Relaxed point defects in Ru4B5 (P63/mmc)

Each is one defect in a periodic cell, named by the atoms that it adds and removes. Nearby atoms may have rearranged, and its site needn't be the most stable one. Unless it was free, the lattice is the bulk crystal's, which may come from another functional.

One interstitial H atom (B30HRu24), relaxed in r2SCAN with the lattice free:
55
Lattice="-4.3387 -2.505 0 4.3387 -2.505 0 0 0 24.1227" pbc="T T T"
B -1.444 -4.175 0.373
B -2.891 -1.67 0.373
B 0.001 -1.669 0.373
Ru -2.891 -3.34 1.781
Ru 0.001 -3.34 1.781
Ru -1.445 -0.835 1.781
B -1.445 -4.175 3.211
B -2.891 -1.67 3.211
B 0.001 -1.67 3.211
Ru -2.891 -3.34 4.601
Ru 0.001 -3.339 4.601
Ru -1.445 -0.835 4.601
B -1.445 -4.175 6.011
B -2.891 -1.67 6.011
B 0.001 -1.669 6.011
Ru -2.891 -3.34 7.419
Ru 0.001 -3.339 7.419
Ru -1.445 -0.835 7.419
B -1.445 -4.175 8.81
B -2.891 -1.67 8.81
B 0.001 -1.669 8.81
Ru -2.891 -3.34 10.24
Ru 0.001 -3.339 10.24
Ru -1.445 -0.835 10.24
B -1.445 -4.175 11.649
B -2.891 -1.67 11.649
B 0.001 -1.669 11.649
B -2.891 -3.34 12.42
B 0.001 -3.339 12.42
B -1.445 -0.835 12.42
Ru -1.445 -4.175 13.832
Ru -2.891 -1.67 13.832
Ru 0.001 -1.669 13.832
B -2.89 -3.34 15.252
B 0.001 -3.339 15.252
B -1.445 -0.835 15.252
Ru -1.442 -4.176 16.65
Ru -2.893 -1.671 16.65
Ru 0.001 -1.667 16.65
B -2.867 -3.353 18.032
B 0.001 -3.312 18.032
B -1.469 -0.848 18.032
H -4.337 -2.505 19.16
Ru -1.465 -4.163 19.481
Ru -2.871 -1.658 19.481
Ru 0.001 -1.693 19.481
B -2.882 -3.345 20.91
B 0.001 -3.329 20.91
B -1.454 -0.84 20.91
Ru -1.443 -4.175 22.311
Ru -2.893 -1.671 22.311
Ru 0.001 -1.668 22.311
B -2.891 -3.339 23.726
B 0.001 -3.34 23.726
B -1.444 -0.834 23.726
